Relaxed structures from a DFT study of Cl on O's site in amorphous InGaZnO4 (cooled at 3 K/ps)

They can include metastable forms and reference structures, such as a clean host or a free molecule. Learned potentials proposed many of the starting structures, and made any amorphous part.

A periodic cell (1 Cl, 24 Ga, 24 In, 95 O and 24 Zn atoms, charge +1), relaxed in r2SCAN:
168
Lattice="12.8775 0 0 0 12.8775 0 0 0 12.8775" pbc="T T T"
O 5.449 1.434 0.428
O 9.927 1.166 0.544
O 5.375 4.423 0.456
O 8.409 8.888 0.495
O 10.676 10.767 0.49
O 11.1 7.27 0.696
O 1.221 10.115 0.698
Zn 11.7 0.709 0.856
Zn 9.183 12.186 0.964
In 3.342 4.762 1.117
O 5.956 8.474 1.09
In 3.419 11.146 1.122
Ga 7.711 7.26 1.243
Zn 10.265 8.954 1.216
Zn 12.424 10.802 1.33
O 9.434 4.673 1.405
In 2.208 8.218 1.416
O 0.568 1.35 1.518
O 5.543 11.573 1.456
O 3.62 6.721 1.683
Ga 6.072 0.46 1.837
In 8.802 2.562 1.752
In 7.044 10.186 1.793
O 1.453 4.262 1.869
Ga 10.494 6.066 1.942
O 7.85 0.64 2.201
Zn 6.149 4.689 2.276
O 9.246 7.411 2.516
O 8.763 11.017 2.523
O 6.72 6.472 2.609
O 0.758 7.501 2.632
O 3.571 9.391 2.622
O 11.758 12.364 2.578
Ga 0.938 2.725 2.691
O 2.517 12.005 2.73
O 7.096 3.197 2.82
O 11.62 9.502 2.758
In 5.007 7.756 2.91
Zn 0.794 12.711 2.885
Zn 0.66 5.624 2.991
O 4.27 4.262 3.116
O 11.617 5.426 3.195
O 5.165 1.007 3.337
Ga 4.223 2.509 3.615
O 2.409 2.094 3.67
O 9.838 2.595 3.689
In 10.509 10.957 3.711
Ga 12.856 8.63 3.792
O 6.667 9.061 3.769
O 12.45 2.739 3.936
Zn 8.121 12.689 3.901
Zn 11.194 1.142 4.123
Ga 10.899 4.106 4.266
In 8.446 7.939 4.304
In 2.938 10.728 4.268
O 1.095 9.871 4.621
O 6.558 11.776 4.592
In 7.891 3.321 4.681
Zn 3.516 5.3 4.687
O 1.645 5.558 4.668
O 9.866 12.639 4.747
O 0.712 0.086 4.801
O 9.232 4.918 4.806
O 4.675 6.943 4.847
O 9.499 9.604 5.005
Ga 2.255 1.069 5.221
Ga 6.182 10.136 5.232
In 5.607 0.51 5.474
O 4.387 2.26 5.497
O 12.495 7.878 5.464
O 3.462 12.547 5.499
O 7.634 1.421 5.551
O 6.299 4.508 5.621
O 4.354 9.968 5.644
Ga 1.001 6.699 5.884
Zn 12.772 2.769 6.005
O 11.715 4.34 5.951
Ga 6.011 6.287 6.029
O 7.728 7.086 6.025
O 11.373 1.312 6.312
O 11.854 10.678 6.325
Zn 3.885 8.199 6.376
Ga 0.531 9.435 6.429
O 1.454 1.917 6.64
Ga 5.027 3.56 6.627
Zn 8.961 5.498 6.552
Ga 10.061 10.259 6.63
In 12.719 12.615 6.644
In 9.354 0.818 6.658
O 3.799 4.895 6.673
O 2.013 8.083 6.675
O 6.949 9.867 6.89
O 1.486 11.02 7.204
O 5.365 7.389 7.391
In 3.503 11.686 7.447
O 0.671 5.851 7.509
O 9.483 11.795 7.532
O 5.595 12.548 7.461
Ga 11.814 5.188 7.569
Zn 7.791 8.289 7.67
O 9.629 8.989 7.846
O 5.878 2.615 7.915
O 10.274 6.143 7.88
O 7.803 4.936 8.026
O 9.065 2.374 8.113
Zn 2.552 5.017 8.132
Ga 6.207 10.924 8.199
O 0.013 8.868 8.361
Zn 1.813 1.646 8.538
O 0.292 0.242 8.738
O 3.281 0.425 8.764
Ga 7.457 3.23 8.759
O 11.873 3.813 8.771
Zn 1.195 7.363 8.777
O 4.517 10.306 8.754
In 0.59 10.912 9.094
In 5.263 1.04 9.239
O 2.187 3.476 9.185
Ga 8.93 6.007 9.248
O 2.999 6.679 9.247
Ga 10.268 3.089 9.295
In 5.132 7.136 9.381
O 7.515 7.357 9.411
In 10.995 8.73 9.367
Ga 9.221 11.432 9.362
O 7.381 11.489 9.426
O 11.521 11.13 9.692
Cl 5.576 4.712 10.04
O 9.702 0.123 10.187
O 7.03 2.006 10.203
O 9.106 4.345 10.154
In 11.775 0.422 10.325
O 0.459 6.03 10.358
O 10.031 7.143 10.499
O 9.477 9.923 10.5
O 1.925 10.348 10.487
Zn 3.815 10.843 10.556
O 11.069 2.336 10.761
In 12.723 3.911 10.758
O 5.089 12.354 10.841
Ga 2.782 3.221 10.907
O 4.288 2.171 11.012
Zn 2.399 6.381 11.117
In 8.273 8.351 11.242
O 6.457 9.452 11.222
O 12.264 8.959 11.262
Zn 6.784 11.359 11.294
O 1.174 2.393 11.391
O 4.769 7.205 11.442
In 8.597 1.208 11.555
Zn 11.069 10.634 11.56
In 12.029 6.859 11.79
Ga 1.15 9.4 11.837
O 2.821 4.709 11.97
Ga 4.366 0.64 12.083
O 11.427 4.863 12.08
Zn 6.099 2.917 12.191
In 9.333 4.685 12.215
Zn 5.899 5.802 12.151
O 12.52 12.653 12.159
O 1.595 7.67 12.345
Ga 5.178 8.768 12.322
O 7.778 6.374 12.435
O 3.761 9.883 12.361
O 7.838 12.359 12.457
Zn 1.255 0.844 12.561
O 8.048 2.991 12.587
O 2.878 12.743 12.706

A periodic cell (1 Cl, 24 Ga, 24 In, 95 O and 24 Zn atoms, charge +1), relaxed in HSE06:
168
Lattice="12.8775 0 0 0 12.8775 0 0 0 12.8775" pbc="T T T"
O 5.43 1.412 0.449
O 9.913 1.168 0.536
O 5.362 4.454 0.486
O 8.408 8.87 0.496
O 10.672 10.75 0.484
O 11.088 7.245 0.696
O 1.219 10.108 0.693
Zn 11.693 0.708 0.847
Zn 9.169 12.188 0.944
In 3.334 4.782 1.136
O 5.948 8.479 1.076
In 3.42 11.147 1.111
Ga 7.713 7.254 1.243
Zn 10.267 8.935 1.214
Zn 12.42 10.789 1.323
O 9.427 4.652 1.393
In 2.199 8.219 1.426
O 0.562 1.368 1.523
O 5.54 11.562 1.483
O 3.598 6.722 1.723
In 8.801 2.55 1.751
In 7.038 10.175 1.77
Ga 6.065 0.445 1.852
O 1.461 4.273 1.895
Ga 10.477 6.045 1.939
O 7.84 0.643 2.204
Zn 6.135 4.692 2.311
O 9.234 7.389 2.532
O 8.743 11.015 2.502
O 6.698 6.485 2.589
O 0.746 7.523 2.637
O 3.568 9.389 2.604
O 11.766 12.354 2.556
Ga 0.94 2.732 2.695
O 2.51 11.979 2.721
O 7.118 3.21 2.821
O 11.615 9.507 2.77
In 5.005 7.768 2.897
Zn 0.802 12.733 2.881
Zn 0.645 5.644 3.003
O 4.26 4.247 3.126
O 11.602 5.405 3.186
O 5.173 1.014 3.35
Ga 4.212 2.499 3.63
O 2.404 2.079 3.677
O 9.849 2.584 3.671
In 10.489 10.972 3.663
Ga 12.857 8.649 3.805
O 6.679 9.075 3.757
O 12.457 2.736 3.941
Zn 8.117 12.693 3.903
Zn 11.195 1.137 4.126
Ga 10.904 4.091 4.271
In 8.458 7.993 4.301
In 2.941 10.72 4.255
O 1.109 9.872 4.636
O 6.565 11.788 4.62
In 7.898 3.307 4.676
Zn 3.513 5.314 4.688
O 1.646 5.599 4.672
O 9.868 12.625 4.738
O 0.699 0.075 4.801
O 9.242 4.865 4.836
O 4.69 6.951 4.835
O 9.529 9.629 4.997
Ga 2.241 1.047 5.217
Ga 6.176 10.142 5.219
In 5.611 0.517 5.479
O 4.405 2.26 5.501
O 12.505 7.899 5.475
O 3.457 12.541 5.5
O 7.648 1.427 5.561
O 6.312 4.519 5.621
O 4.357 9.951 5.597
Ga 1.001 6.718 5.898
Zn 12.767 2.752 6
O 11.731 4.338 5.953
Ga 6.027 6.301 6.004
O 7.74 7.101 5.998
O 11.371 1.291 6.304
Zn 3.897 8.203 6.372
Ga 0.548 9.447 6.443
O 11.882 10.69 6.378
O 1.44 1.88 6.64
Ga 5.037 3.571 6.617
Zn 8.956 5.509 6.553
Ga 10.087 10.28 6.624
In 9.363 0.813 6.652
O 3.789 4.881 6.662
O 2.02 8.091 6.691
In 12.732 12.621 6.655
O 6.919 9.859 6.885
O 1.497 11.031 7.227
O 5.362 7.356 7.394
O 0.665 5.862 7.514
In 3.491 11.733 7.457
O 9.491 11.804 7.532
O 5.589 12.572 7.456
Ga 11.814 5.186 7.567
Zn 7.805 8.302 7.666
O 9.645 9.003 7.826
O 5.87 2.633 7.914
O 10.275 6.137 7.878
O 7.818 4.914 8.031
O 9.094 2.365 8.104
Zn 2.548 5.003 8.127
Ga 6.191 10.942 8.177
O 0.019 8.868 8.378
Zn 1.808 1.651 8.543
O 0.278 0.233 8.746
Ga 7.473 3.202 8.73
O 4.498 10.353 8.729
O 3.293 0.453 8.773
O 11.875 3.835 8.787
Zn 1.206 7.363 8.776
In 0.584 10.909 9.096
In 5.265 1.064 9.241
O 2.219 3.465 9.191
Ga 8.934 5.994 9.242
Ga 10.276 3.094 9.294
O 2.995 6.651 9.259
In 5.127 7.057 9.367
O 7.539 7.345 9.401
In 10.995 8.746 9.351
Ga 9.214 11.432 9.357
O 7.378 11.474 9.401
O 11.526 11.117 9.699
O 7.06 1.967 10.146
Cl 5.612 4.689 10.067
O 9.701 0.096 10.223
O 9.123 4.346 10.157
In 11.764 0.402 10.329
O 0.443 6.014 10.406
O 10.044 7.16 10.484
O 9.472 9.911 10.479
O 1.903 10.363 10.497
Zn 3.799 10.86 10.54
O 11.091 2.319 10.732
In 12.7 3.904 10.782
O 5.083 12.375 10.827
Ga 2.792 3.235 10.917
O 4.301 2.187 11.035
Zn 2.366 6.362 11.131
In 8.274 8.345 11.232
O 6.492 9.46 11.235
O 12.263 8.934 11.269
Zn 6.771 11.37 11.264
O 1.182 2.433 11.412
O 4.815 7.22 11.412
In 8.559 1.193 11.544
Zn 11.051 10.602 11.554
In 11.945 6.843 11.757
Ga 1.144 9.391 11.836
O 2.853 4.711 11.989
Ga 4.363 0.642 12.079
O 11.383 4.849 12.07
In 9.302 4.658 12.217
Zn 5.903 5.813 12.162
O 12.523 12.676 12.155
Zn 6.062 2.931 12.283
O 1.67 7.702 12.346
Ga 5.189 8.781 12.298
O 3.803 9.926 12.342
O 7.79 6.369 12.438
O 7.813 12.361 12.453
Zn 1.254 0.863 12.563
O 8.022 2.97 12.578
O 2.88 12.757 12.717

A periodic cell (1 Cl, 24 Ga, 24 In, 95 O and 24 Zn atoms, charge -1), relaxed in r2SCAN:
168
Lattice="12.8775 0 0 0 12.8775 0 0 0 12.8775" pbc="T T T"
O 5.551 1.446 0.338
O 8.63 8.847 0.411
O 1.383 10.016 0.435
O 10.864 10.729 0.351
O 5.385 4.493 0.502
Zn 12.735 11.084 0.479
O 9.893 1.196 0.576
O 11.125 7.241 0.785
In 7.226 10.423 0.943
Zn 9.51 12.161 0.908
Zn 11.697 1.008 0.963
O 6.058 8.552 1.042
In 3.395 11.092 1.016
In 3.355 4.862 1.106
Ga 7.733 7.358 1.275
Zn 10.414 8.979 1.305
O 5.5 11.601 1.338
In 2.141 8.234 1.423
O 9.337 4.667 1.506
O 0.579 1.466 1.586
O 3.663 6.828 1.633
Ga 5.991 0.465 1.821
In 8.679 2.569 1.838
O 1.468 4.329 1.872
Ga 10.421 6.065 2.001
O 7.757 0.668 2.206
Zn 6.15 4.764 2.319
O 8.791 10.983 2.333
O 6.71 6.541 2.613
O 9.226 7.446 2.572
O 3.549 9.453 2.582
O 2.338 11.951 2.58
O 0.787 7.523 2.727
O 11.562 12.651 2.669
Ga 0.953 2.822 2.768
O 11.611 9.555 2.789
In 5.046 7.889 2.88
Zn 0.625 12.65 2.852
O 7.006 3.241 2.954
Zn 0.617 5.657 2.999
O 4.243 4.332 3.117
O 11.588 5.455 3.234
O 5.048 1.01 3.287
Ga 4.245 2.583 3.63
O 2.413 2.194 3.733
O 9.787 2.661 3.732
In 10.537 11.024 3.683
Zn 8.04 12.361 3.673
Ga 12.82 8.679 3.793
O 6.565 9.002 3.932
O 12.428 2.815 3.964
Zn 11.047 1.163 4.083
In 2.904 10.811 4.194
Ga 10.902 4.143 4.324
In 8.372 8.034 4.325
O 1.126 9.861 4.618
O 6.498 11.795 4.629
Zn 3.479 5.365 4.682
O 1.587 5.564 4.696
O 9.651 12.619 4.725
O 0.746 0.011 4.756
In 7.878 3.429 4.788
O 4.625 7.003 4.846
O 9.27 4.976 4.883
O 9.421 9.716 4.943
Ga 2.221 1.06 5.179
Ga 6.101 10.152 5.258
O 3.475 12.596 5.437
In 5.656 0.585 5.457
O 4.464 2.315 5.488
O 12.476 7.913 5.473
O 7.557 1.603 5.737
O 6.285 4.621 5.7
O 4.255 10.048 5.677
Ga 0.967 6.726 5.9
Zn 12.724 2.762 5.997
O 11.739 4.384 6.029
Ga 5.972 6.404 6.058
O 7.727 7.112 6.068
O 11.804 10.759 6.139
O 11.308 1.298 6.181
Zn 3.894 8.246 6.384
Ga 0.463 9.516 6.374
In 9.287 0.774 6.601
O 1.353 1.805 6.628
Ga 5.018 3.627 6.645
O 3.679 4.843 6.612
Zn 9.058 5.671 6.601
Ga 10.04 10.286 6.576
In 12.707 12.671 6.618
O 2.004 8.104 6.719
O 6.901 9.87 6.899
O 1.427 11.066 7.19
In 3.481 11.695 7.371
O 5.605 12.604 7.447
O 5.306 7.394 7.496
O 0.7 5.937 7.594
O 9.581 11.806 7.568
Ga 11.896 5.143 7.693
Zn 7.698 8.293 7.744
O 9.618 8.933 7.688
O 5.834 2.708 7.977
O 8.048 4.789 8.016
O 10.432 6.241 8.009
O 9.097 2.199 8.198
Zn 2.541 5.009 8.171
O 12.752 8.972 8.207
Ga 6.192 10.97 8.173
Zn 1.727 1.594 8.55
Zn 1.271 7.615 8.619
O 3.243 0.419 8.703
O 4.494 10.395 8.723
O 0.189 0.265 8.755
Ga 7.503 3.13 8.76
O 11.88 3.708 8.812
O 2.233 3.39 9.125
In 10.927 8.318 9.149
In 0.508 10.907 9.077
In 5.194 1.083 9.192
Ga 10.287 2.964 9.335
Ga 8.992 5.874 9.317
In 4.258 6.777 9.3
O 7.78 7.298 9.396
O 7.473 11.396 9.353
Ga 9.344 11.372 9.384
O 11.493 11.2 9.802
O 2.35 8.003 10.125
O 7.049 1.85 10.17
O 9.191 4.233 10.237
Cl 5.97 4.64 10.2
O 9.536 9.713 10.32
O 9.658 0.019 10.388
O 0.355 5.761 10.439
In 11.758 0.318 10.473
Zn 3.714 10.884 10.472
O 10.13 6.966 10.628
O 1.785 10.703 10.604
O 11.093 2.24 10.827
O 5.072 12.377 10.781
Ga 2.784 3.249 10.862
In 12.613 3.808 10.912
O 4.281 2.184 10.977
O 12.378 8.763 11.017
Zn 2.117 6.283 11.15
Zn 6.777 11.498 11.115
In 8.316 8.237 11.219
O 4.97 7.223 11.284
Zn 11.054 10.176 11.44
O 1.217 2.427 11.45
Ga 1.416 9.075 11.492
In 8.502 1.157 11.644
O 6.681 9.616 11.552
O 2.945 4.739 11.915
In 12.048 6.774 11.894
Ga 4.405 0.662 12.054
Zn 6.053 3.027 12.153
Zn 5.946 5.862 12.17
Ga 5.219 8.737 12.229
O 3.795 9.838 12.216
In 9.308 4.671 12.3
O 11.397 4.76 12.311
O 12.602 12.794 12.373
O 7.83 6.377 12.508
O 1.329 7.439 12.544
O 7.897 12.137 12.545
O 8.003 2.966 12.631
Zn 1.367 0.981 12.697
O 2.93 12.807 12.734

A periodic cell (1 Cl, 24 Ga, 24 In, 95 O and 24 Zn atoms, charge -1), relaxed in HSE06:
168
Lattice="12.8775 0 0 0 12.8775 0 0 0 12.8775" pbc="T T T"
O 5.534 1.436 0.336
O 10.882 10.716 0.34
O 8.629 8.846 0.414
O 1.397 10.009 0.427
Zn 12.755 11.087 0.433
O 5.372 4.513 0.514
O 9.889 1.185 0.564
O 11.107 7.218 0.781
In 7.221 10.422 0.927
Zn 9.507 12.144 0.864
Zn 11.695 0.989 0.967
O 6.058 8.562 1.034
In 3.401 11.092 1.014
In 3.35 4.878 1.122
Ga 7.731 7.362 1.271
Zn 10.427 8.965 1.297
O 5.503 11.596 1.34
In 2.128 8.236 1.432
O 9.341 4.649 1.491
O 0.578 1.473 1.595
O 3.643 6.834 1.652
Ga 5.983 0.462 1.817
In 8.686 2.558 1.83
O 1.479 4.339 1.904
Ga 10.405 6.052 2.003
O 7.742 0.68 2.201
Zn 6.141 4.761 2.331
O 8.776 10.997 2.312
O 6.685 6.547 2.582
O 9.206 7.424 2.585
O 3.547 9.448 2.574
O 2.333 11.92 2.581
O 0.769 7.55 2.731
O 11.571 12.645 2.666
Ga 0.957 2.826 2.775
O 11.583 9.545 2.814
O 7.034 3.254 2.946
In 5.047 7.895 2.869
Zn 0.642 12.678 2.872
Zn 0.605 5.68 3.013
O 4.237 4.313 3.119
O 11.574 5.44 3.229
O 5.053 1.014 3.285
Ga 4.233 2.57 3.639
In 10.508 11.036 3.638
O 2.409 2.179 3.745
O 9.8 2.649 3.709
Zn 8.036 12.381 3.668
Ga 12.815 8.698 3.812
O 6.567 9.001 3.931
O 12.434 2.811 3.968
Zn 11.048 1.153 4.085
In 2.903 10.795 4.189
Ga 10.907 4.127 4.327
In 8.382 8.076 4.323
O 1.124 9.872 4.635
O 6.502 11.799 4.636
Zn 3.481 5.369 4.682
O 1.594 5.61 4.698
O 9.654 12.609 4.722
O 0.736 0.014 4.777
In 7.883 3.408 4.777
O 4.639 7.003 4.836
O 9.278 4.919 4.914
O 9.441 9.734 4.939
Ga 2.214 1.048 5.191
Ga 6.094 10.156 5.248
O 3.468 12.588 5.441
In 5.661 0.581 5.456
O 4.491 2.309 5.485
O 12.487 7.93 5.488
O 4.256 10.041 5.649
O 7.57 1.594 5.732
O 6.303 4.624 5.703
Ga 0.974 6.746 5.917
Zn 12.717 2.746 5.996
O 11.757 4.383 6.027
Ga 5.984 6.41 6.041
O 7.739 7.118 6.043
O 11.307 1.28 6.185
O 11.824 10.767 6.204
Zn 3.905 8.246 6.382
Ga 0.472 9.524 6.395
In 9.293 0.772 6.6
O 1.354 1.8 6.633
Ga 5.037 3.628 6.635
O 3.68 4.816 6.598
Zn 9.041 5.663 6.605
Ga 10.053 10.303 6.573
In 12.711 12.671 6.635
O 2.01 8.115 6.733
O 6.877 9.866 6.893
O 1.435 11.069 7.216
In 3.474 11.718 7.374
O 5.602 12.617 7.44
O 5.307 7.371 7.488
O 0.7 5.945 7.599
O 9.562 11.811 7.565
Ga 11.898 5.15 7.684
Zn 7.713 8.298 7.732
O 9.628 8.944 7.672
O 5.833 2.716 7.98
O 8.054 4.779 8.035
O 10.43 6.239 8.003
O 9.111 2.201 8.191
Zn 2.545 4.987 8.159
O 12.752 8.967 8.228
Ga 6.183 10.983 8.155
Zn 1.731 1.596 8.553
Zn 1.283 7.621 8.631
O 3.256 0.436 8.695
Ga 7.508 3.113 8.749
O 4.484 10.421 8.705
O 0.185 0.259 8.76
O 11.872 3.734 8.817
O 2.224 3.391 9.144
In 10.918 8.321 9.132
In 0.498 10.904 9.083
In 5.194 1.095 9.192
Ga 10.288 2.978 9.331
Ga 9 5.875 9.318
In 4.273 6.749 9.301
O 7.461 11.384 9.342
O 7.801 7.305 9.394
Ga 9.328 11.38 9.38
O 11.493 11.206 9.803
O 7.064 1.82 10.136
O 9.207 4.244 10.244
Cl 5.99 4.608 10.229
O 2.347 7.992 10.15
O 9.529 9.715 10.302
O 9.653 0.011 10.401
In 11.748 0.313 10.467
O 0.353 5.751 10.469
Zn 3.703 10.88 10.465
O 10.141 6.987 10.611
O 1.772 10.683 10.598
O 11.111 2.233 10.797
O 5.061 12.386 10.773
Ga 2.783 3.263 10.875
In 12.604 3.81 10.914
O 4.269 2.183 10.977
O 12.374 8.755 11.031
Zn 6.757 11.489 11.099
Zn 2.106 6.281 11.179
In 8.327 8.237 11.216
O 4.995 7.232 11.269
Zn 11.043 10.163 11.422
O 1.217 2.461 11.477
Ga 1.4 9.059 11.492
In 8.482 1.148 11.636
O 6.701 9.613 11.56
O 2.955 4.741 11.938
In 12.034 6.769 11.891
Ga 4.394 0.664 12.043
Zn 6.039 3.038 12.208
Zn 5.956 5.868 12.169
Ga 5.228 8.742 12.219
O 3.827 9.864 12.214
In 9.3 4.659 12.3
O 11.378 4.759 12.293
O 12.604 12.804 12.36
O 7.842 6.382 12.506
O 7.88 12.137 12.531
O 8.003 2.95 12.623
O 1.314 7.441 12.565
Zn 1.366 0.997 12.701
O 2.93 12.815 12.75

A periodic cell (24 Ga, 24 In, 96 O and 24 Zn atoms), relaxed in r2SCAN:
168
Lattice="12.8775 0 0 0 12.8775 0 0 0 12.8775" pbc="T T T"
O 5.487 1.534 0.426
O 5.322 4.426 0.361
O 8.585 8.884 0.479
O 10.748 10.793 0.533
O 10.037 1.177 0.689
O 11.205 7.201 0.707
O 1.273 10.19 0.777
Zn 11.822 0.744 0.978
In 3.316 4.848 1.022
In 7.215 10.458 1.007
Zn 9.383 12.24 1.05
Ga 7.667 7.35 1.239
O 6.045 8.626 1.159
Zn 10.407 8.916 1.191
In 3.428 11.224 1.173
O 9.691 4.508 1.294
Zn 12.482 10.9 1.375
O 5.532 11.669 1.416
O 0.686 1.39 1.522
In 2.247 8.283 1.476
O 3.676 6.786 1.665
Ga 6.045 0.533 1.846
In 8.775 2.548 1.814
O 1.46 4.307 1.845
Ga 10.485 6.032 1.921
O 7.818 0.661 2.244
Zn 6.095 4.741 2.18
O 9.239 7.343 2.5
O 8.711 10.984 2.464
O 6.7 6.496 2.599
Ga 0.959 2.783 2.715
O 0.818 7.537 2.703
O 3.583 9.461 2.687
O 11.843 12.422 2.747
O 7.09 3.298 2.809
O 11.648 9.531 2.771
O 2.522 12.049 2.817
In 5.068 7.873 2.935
Zn 0.612 5.654 2.957
O 4.248 4.284 3.055
Zn 0.87 12.867 3.138
O 11.581 5.46 3.257
O 5.162 1.064 3.369
Ga 4.195 2.554 3.615
In 10.471 10.941 3.714
O 2.385 2.168 3.778
O 9.782 2.619 3.758
Ga 0 8.676 3.827
Zn 7.998 12.39 3.773
O 12.405 2.729 3.889
Zn 11.07 1.127 4.092
O 6.598 8.907 4.066
Ga 10.86 4.124 4.311
In 8.434 7.917 4.288
In 2.96 10.774 4.351
Zn 3.492 5.34 4.613
O 1.593 5.478 4.644
In 7.848 3.361 4.691
O 1.102 9.913 4.684
O 6.485 11.752 4.723
O 9.709 12.623 4.7
O 4.623 6.952 4.836
O 9.199 4.944 4.864
O 9.47 9.597 4.999
O 0.818 0.335 5.075
Ga 6.135 10.096 5.357
In 5.607 0.55 5.513
Ga 2.385 1.314 5.491
O 4.352 2.301 5.537
O 12.492 7.864 5.463
O 3.47 12.639 5.603
O 7.527 1.568 5.719
O 6.291 4.562 5.651
Ga 0.968 6.647 5.848
O 4.288 9.996 5.806
Zn 12.729 2.606 5.929
Ga 6.038 6.373 5.94
O 11.624 4.181 6.019
O 7.777 7.077 6.066
O 11.316 1.218 6.251
O 11.818 10.617 6.26
Zn 3.88 8.147 6.471
Ga 0.533 9.387 6.481
In 9.276 0.821 6.626
Ga 5.021 3.638 6.647
O 3.683 4.856 6.594
Zn 8.898 5.468 6.639
Ga 10.027 10.22 6.638
O 2 7.997 6.653
In 12.624 12.509 6.699
O 1.563 2.379 6.82
O 6.937 9.901 7.012
O 1.466 10.996 7.258
O 0.658 5.689 7.43
O 5.414 7.343 7.394
Zn 2.101 4.231 7.461
In 3.481 11.702 7.507
O 9.511 11.806 7.52
O 5.606 12.651 7.532
Ga 11.795 5.059 7.609
Zn 7.749 8.275 7.72
O 10.271 6.021 7.934
O 9.614 8.956 7.864
O 5.769 2.778 8.055
O 9.071 2.382 8.168
O 7.75 4.953 8.176
O 0.069 8.806 8.343
Ga 6.239 11.037 8.259
O 0.164 0.191 8.749
Zn 1.339 7.262 8.674
O 3.217 0.5 8.752
Ga 7.436 3.241 8.82
O 11.954 3.74 8.912
O 4.556 10.46 8.864
Zn 1.694 1.614 9.03
In 0.553 10.869 9.143
In 5.202 1.105 9.249
Ga 10.265 3.169 9.333
O 2.286 3.64 9.321
O 3.115 6.927 9.324
Ga 8.969 6.03 9.358
In 5.188 6.774 9.356
In 11.041 8.729 9.376
Ga 9.36 11.365 9.354
O 7.494 11.614 9.418
O 7.514 7.34 9.477
O 11.436 10.908 9.519
O 5.309 4.845 10.242
O 7.067 2.025 10.255
O 9.179 4.419 10.257
O 0.546 6.248 10.254
In 11.882 0.686 10.493
Ga 3.694 3.961 10.516
O 10.127 7.151 10.51
O 9.443 9.88 10.541
O 9.916 12.72 10.489
In 0.522 4.125 10.641
O 1.887 10.496 10.601
Zn 3.807 10.888 10.647
O 0.75 1.981 10.884
O 10.538 2.302 10.946
O 5.069 12.474 10.873
O 4.342 2.28 10.956
Zn 2.573 6.68 11.14
Zn 6.77 11.538 11.185
In 8.288 8.316 11.285
O 12.264 9.027 11.351
O 4.806 7.243 11.461
Zn 11.003 10.747 11.538
In 8.683 1.131 11.556
O 6.587 9.656 11.598
In 12.084 6.86 11.754
O 2.635 4.756 11.852
Ga 1.122 9.473 11.914
O 11.916 4.747 12.005
Zn 5.975 5.737 11.985
Ga 4.35 0.801 12.1
Zn 6.238 2.952 12.141
In 9.954 4.083 12.178
O 12.52 12.607 12.25
O 7.659 6.534 12.441
O 1.602 7.744 12.42
Ga 5.181 8.755 12.377
O 3.783 9.918 12.421
Zn 1.264 0.875 12.473
O 8.144 2.878 12.63
O 7.898 12.224 12.576
O 2.903 12.852 12.747
